Crystal record: Cr3Ni2 (P4/mmm)

This crystal was modelled from Mn3Ni2 (P4/mmm; itself a constructed crystal) by replacing Mn by Cr.

Method
The geometry is from PBEsol (VASP, 500 eV cutoff) under symmetry constraints.

Computing times, on virtual CPUs of a shared AMD EPYC server
Method | k-points | One run
PBEsol (VASP) | 11×11×2 | not given
r2SCAN (our DFT code) | 11×11×2 | 95 s on 1 CPU
One run is the wall time to compute the 10-atom cell from scratch, at fixed geometry with those k-points, plus any analysis of its bands, orbitals and charges, which differs between methods.

A machine-learned potential finds that this structure, once disturbed, distorts and gains at least 78 meV per atom. The spins were started parallel, and another order may lie lower.

Structure
{"space_group": "P4/mmm (No. 123)", "abc_angstrom": [2.876, 2.876, 13.711], "angles": [90, 90, 90], "sites": [["Cr", "1a", 0, 0, 0], ["Cr", "1d", 0.5, 0.5, 0.5], ["Cr", "2g", 0, 0, 0.2018], ["Cr", "2g", 0, 0, 0.4038], ["Ni", "2h", 0.5, 0.5, 0.1013], ["Ni", "2h", 0.5, 0.5, 0.3006]]}

Stability
At 0 K, PBEsol in our DFT code finds no imaginary vibration at the zone centre, though LDA in our DFT code finds it unstable against strain. In PBEsol it is unstable against its elements.

Properties
Property | PBEsol

The hybrid HSE06 in our DFT code has no result, as its electronic state failed the program's own checks. The machine-learned potential SevenNet-0 has no result, as it relaxes the crystal to another structure.